Relaxed crystal structures

La2RuIr3 (P-3m1), relaxed in r2SCAN+rVV10:
{"group": "P-3m1", "cell": {"a": 5.391, "c": 13.44}, "sites": [["La", "2c", 0, 0, 0.1256], ["La", "2d", "1/3", "2/3", 0.7892], ["La", "2d", "1/3", "2/3", 0.5415], ["Ru", "3e", 0.5, 0, 0], ["Ir", "6i", 0.167, 0.833, 0.3346], ["Ir", "2d", "1/3", "2/3", 0.1677], ["Ir", "1b", 0, 0, 0.5]]}

La2RuIr5 (P-3m1), relaxed in r2SCAN+rVV10:
{"group": "P-3m1", "cell": {"a": 5.348, "c": 17.673}, "sites": [["La", "2d", "1/3", "2/3", 0.2497], ["La", "2d", "1/3", "2/3", 0.0401], ["La", "2d", "1/3", "2/3", 0.4592], ["Ru", "1a", 0, 0, 0], ["Ir", "1b", 0, 0, 0.5], ["Ir", "2c", 0, 0, 0.2493], ["Ru", "2d", "1/3", "2/3", 0.7494], ["Ir", "6i", 0.8338, 0.1662, 0.1292], ["Ir", "6i", 0.8341, 0.1659, 0.3701]]}

LaIr3 (P63/mmc), relaxed in r2SCAN+rVV10:
{"group": "P6_3/mmc", "cell": {"a": 5.359, "c": 17.648}, "sites": [["La", "2c", "1/3", "2/3", 0.25], ["La", "4f", "1/3", "2/3", 0.0408], ["Ir", "2a", 0, 0, 0], ["Ir", "2b", 0, 0, 0.25], ["Ir", "2d", "1/3", "2/3", 0.75], ["Ir", "12k", 0.1661, 0.3322, 0.6294]]}

La3Os4Ir2 (P-3m1), relaxed in r2SCAN+rVV10:
{"group": "P-3m1", "cell": {"a": 5.446, "c": 13.304}, "sites": [["La", "2c", 0, 0, 0.1197], ["La", "2d", "1/3", "2/3", 0.7975], ["La", "2d", "1/3", "2/3", 0.5415], ["Ir", "3e", 0.5, 0, 0], ["Os", "6i", 0.1618, 0.8382, 0.3277], ["Os", "2d", "1/3", "2/3", 0.1697], ["Ir", "1b", 0, 0, 0.5]]}

La4Ir11 (P-3m1), relaxed in r2SCAN+rVV10:
{"group": "P-3m1", "cell": {"a": 5.374, "c": 22.107}, "sites": [["La", "2c", 0, 0, 0.0747], ["La", "2d", "1/3", "2/3", 0.8675], ["La", "2d", "1/3", "2/3", 0.6996], ["La", "2d", "1/3", "2/3", 0.5322], ["Ir", "3e", 0.5, 0, 0], ["Ir", "2d", "1/3", "2/3", 0.1003], ["Ir", "6i", 0.1685, 0.8315, 0.2048], ["Ir", "2c", 0, 0, 0.2988], ["Ir", "2d", "1/3", "2/3", 0.3027], ["Ir", "6i", 0.1643, 0.8357, 0.3964], ["Ir", "1b", 0, 0, 0.5]]}

La4Ir9B2 (P-3m1), relaxed in r2SCAN+rVV10:
{"group": "P-3m1", "cell": {"a": 5.464, "c": 19.626}, "sites": [["La", "2c", 0, 0, 0.0845], ["La", "2d", "1/3", "2/3", 0.8596], ["La", "2d", "1/3", "2/3", 0.6938], ["La", "2d", "1/3", "2/3", 0.5276], ["Ir", "3e", 0.5, 0, 0], ["Ir", "2d", "1/3", "2/3", 0.1114], ["Ir", "6i", 0.1693, 0.8307, 0.2279], ["B", "2c", 0, 0, 0.305], ["B", "2d", "1/3", "2/3", 0.3071], ["Ir", "6i", 0.1637, 0.8363, 0.3844], ["Ir", "1b", 0, 0, 0.5]]}

LaIr2 (Fd-3m), relaxed in r2SCAN+rVV10:
{"group": "Fd-3m", "origin": 2, "cell": {"a": 7.672}, "sites": [["La", "8a", 0.125, 0.125, 0.125], ["Ir", "16d", 0.5, 0.5, 0.5]]}

La3Be2B4 (P-3m1), relaxed in r2SCAN+rVV10:
{"group": "P-3m1", "cell": {"a": 3.518, "c": 12.9}, "sites": [["La", "2c", 0, 0, 0.1613], ["La", "1b", 0, 0, 0.5], ["B", "2d", "1/3", "2/3", -0.0028], ["Be", "2d", "1/3", "2/3", 0.3326], ["B", "2d", "1/3", "2/3", 0.6691]]}

Y3Be2B4 (P-3m1), relaxed in r2SCAN+rVV10:
{"group": "P-3m1", "cell": {"a": 3.463, "c": 11.652}, "sites": [["Y", "2c", 0, 0, 0.1624], ["Y", "1b", 0, 0, 0.5], ["B", "2d", "1/3", "2/3", 0.0017], ["Be", "2d", "1/3", "2/3", 0.3305], ["B", "2d", "1/3", "2/3", 0.6676]]}

La4Ir9Si2 (P-3m1), relaxed in r2SCAN+rVV10:
{"group": "P-3m1", "cell": {"a": 5.531, "c": 20.397}, "sites": [["La", "2c", 0, 0, 0.0794], ["La", "2d", "1/3", "2/3", 0.8662], ["La", "2d", "1/3", "2/3", 0.6973], ["La", "2d", "1/3", "2/3", 0.5295], ["Ir", "3e", 0.5, 0, 0], ["Ir", "2d", "1/3", "2/3", 0.106], ["Ir", "6i", 0.1677, 0.8323, 0.2146], ["Si", "2c", 0, 0, 0.3039], ["Si", "2d", "1/3", "2/3", 0.303], ["Ir", "6i", 0.1655, 0.8345, 0.3921], ["Ir", "1b", 0, 0, 0.5]]}

La4Ir9B2 (P-3m1), relaxed in r2SCAN+rVV10:
{"group": "P-3m1", "cell": {"a": 5.489, "c": 38.853}, "sites": [["La", "2d", "1/3", "2/3", 0.0131], ["La", "2d", "1/3", "2/3", 0.0963], ["La", "2d", "1/3", "2/3", 0.1782], ["La", "2d", "1/3", "2/3", 0.2613], ["La", "2c", 0, 0, 0.288], ["La", "2c", 0, 0, 0.3734], ["La", "2d", "1/3", "2/3", 0.5984], ["La", "2d", "1/3", "2/3", 0.5138], ["Ir", "1a", 0, 0, 0], ["Ir", "1b", 0, 0, 0.5], ["Ir", "2d", "1/3", "2/3", 0.7252], ["Ir", "2d", "1/3", "2/3", 0.387], ["Ir", "6i", 0.8367, 0.1633, 0.0589], ["Ir", "6i", 0.8333, 0.1667, 0.1372], ["Ir", "6i", 0.8301, 0.1699, 0.2155], ["Ir", "6i", 0.5012, 0.4988, 0.3312], ["Ir", "6i", 0.1668, 0.8332, 0.4437], ["B", "2c", 0, 0, 0.0973], ["B", "2c", 0, 0, 0.1779], ["B", "2d", "1/3", "2/3", 0.9036], ["B", "2d", "1/3", "2/3", 0.8229]]}
